Relaxed structures: Pnma Ba3GeO(010) on Fm-3m SrO(100)

1 cell of Ba3GeO(010) on 4 of SrO(100), with [100] along [011]; the film is strained by −3.0% and −4.0% in the plane and +2.9% along its normal. The learned potential PET-MAD placed the film on the substrate, for up to three pairs of terminations. DFT then relaxed up to 6 Å on each side of the interface, with the rest of the substrate held and the rest of the film rigid, and the same atoms of each slab alone.

The interface (30 Ba, 10 Ge, 38 O and 28 Sr atoms), relaxed in r2SCAN+rVV10:
106
Lattice="7.2816 0 0 0 7.2816 0 0 0 60.48" pbc="T T F"
Sr 0 0 7.784
Sr 3.64 0 7.784
Sr 0 3.641 7.784
Sr 3.64 3.641 7.784
O 1.819 1.816 7.855
O 5.46 1.816 7.855
O 1.819 5.457 7.855
O 5.46 5.457 7.855
O 3.639 0.001 10.336
O 7.28 0.001 10.336
Sr 1.821 1.822 10.334
Sr 5.462 1.822 10.334
O 3.639 3.642 10.336
O 7.28 3.642 10.336
Sr 1.821 5.463 10.334
Sr 5.462 5.463 10.334
Sr 0 0 12.916
Sr 3.641 0 12.916
O 1.82 1.82 12.916
O 5.461 1.82 12.916
Sr 0 3.641 12.916
Sr 3.641 3.641 12.916
O 1.82 5.461 12.916
O 5.461 5.461 12.916
O 0 0 15.49
O 3.641 0 15.49
Sr 1.82 1.82 15.49
Sr 5.461 1.82 15.49
O 0 3.641 15.49
O 3.641 3.641 15.49
Sr 1.82 5.461 15.49
Sr 5.461 5.461 15.49
Sr 0 0 18.064
Sr 3.641 0 18.064
O 1.82 1.82 18.064
O 5.461 1.82 18.064
Sr 0 3.641 18.064
Sr 3.641 3.641 18.064
O 1.82 5.461 18.064
O 5.461 5.461 18.064
O 3.646 0.013 20.637
O 0.005 3.62 20.628
Sr 5.485 5.447 20.602
Sr 1.803 5.45 20.601
O -0.001 0.017 20.683
Sr 1.807 1.831 20.666
Sr 5.48 1.836 20.667
O 3.642 3.629 20.674
O 1.841 5.49 23.039
O 5.449 5.476 23.04
Sr 3.649 7.223 23.082
Sr 3.641 3.724 23.165
Sr 7.279 7.212 23.212
O 1.872 1.779 23.281
O 5.417 1.794 23.29
Sr 0.02 3.733 23.341
O 0.076 3.285 25.732
Ba 1.872 1.788 26.018
Ba 5.44 1.954 26.021
Ba 0.155 4.312 28.058
Ge 7.234 0.208 28.156
Ba 3.81 6.586 28.274
Ge 3.621 3.447 28.354
Ba 1.733 1.53 30.52
Ba 5.423 1.966 30.559
O 3.789 7.131 30.86
O 0.148 3.585 31.01
Ba 2.245 5.078 31.394
Ba 5.878 5.625 31.406
Ba 3.71 0.378 33.733
Ba 0.092 3.056 33.733
Ge 3.984 3.592 33.733
Ge 0.356 7.109 33.734
Ba 2.245 5.077 36.072
Ba 5.878 5.63 36.064
O 0.149 3.537 36.488
O 3.788 7.178 36.491
Ba 1.689 1.44 36.911
Ba 5.334 1.992 36.906
Ge 3.594 3.475 39.243
Ba 0.205 4.022 39.24
Ba 3.861 6.694 39.24
Ge 7.214 7.249 39.242
Ba 1.694 1.444 41.572
Ba 5.339 1.985 41.574
O 0.147 3.538 41.997
O 3.787 7.177 41.992
Ba 2.245 5.078 42.409
Ba 5.878 5.625 42.421
Ba 3.71 0.378 44.747
Ba 0.092 3.056 44.747
Ge 3.984 3.592 44.748
Ge 0.356 7.109 44.748
Ba 2.245 5.077 47.086
Ba 5.878 5.63 47.079
O 0.146 3.585 47.438
O 3.784 7.136 47.609
Ba 1.717 1.528 47.98
Ba 5.39 1.99 47.955
Ge 3.574 3.371 50.21
Ba 3.838 6.558 50.216
Ge 7.161 0.225 50.282
Ba 0.173 4.321 50.495
Ba 1.749 1.647 52.498
Ba 5.402 1.985 52.576
O 0.052 3.174 52.696

The strained slab of Pnma Ba3GeO(010) alone (30 Ba, 10 Ge and 10 O atoms), relaxed in r2SCAN+rVV10:
50
Lattice="7.2816 0 0 0 7.2816 0 0 0 40.32" pbc="T T F"
O 0.088 3.14 6.69
Ba 5.411 2.004 6.829
Ba 1.798 1.638 6.903
Ba 0.201 4.279 8.944
Ge 7.193 0.211 9.097
Ge 3.61 3.365 9.19
Ba 3.858 6.559 9.203
Ba 1.743 1.518 11.43
Ba 5.419 1.979 11.459
O 3.811 7.115 11.77
O 0.17 3.581 11.914
Ba 2.271 5.07 12.31
Ba 5.903 5.618 12.323
Ba 3.735 0.37 14.649
Ba 0.118 3.048 14.649
Ge 4.01 3.584 14.649
Ge 0.382 7.101 14.65
Ba 2.271 5.069 16.988
Ba 5.904 5.622 16.98
O 0.175 3.529 17.404
O 3.813 7.17 17.407
Ba 1.714 1.432 17.827
Ba 5.36 1.984 17.822
Ge 3.62 3.467 20.159
Ba 0.231 4.015 20.157
Ba 3.887 6.687 20.156
Ge 7.239 7.241 20.159
Ba 1.72 1.437 22.488
Ba 5.365 1.977 22.491
O 0.173 3.53 22.913
O 3.813 7.169 22.908
Ba 2.271 5.07 23.325
Ba 5.903 5.618 23.337
Ba 3.735 0.37 25.664
Ba 0.118 3.048 25.663
Ge 4.01 3.584 25.664
Ge 0.382 7.101 25.665
Ba 2.271 5.069 28.003
Ba 5.904 5.622 27.995
O 0.172 3.577 28.354
O 3.81 7.128 28.525
Ba 1.742 1.521 28.897
Ba 5.416 1.982 28.872
Ge 3.599 3.364 31.126
Ba 3.864 6.55 31.132
Ge 7.187 0.217 31.198
Ba 0.199 4.314 31.411
Ba 1.775 1.639 33.414
Ba 5.428 1.978 33.492
O 0.077 3.166 33.612
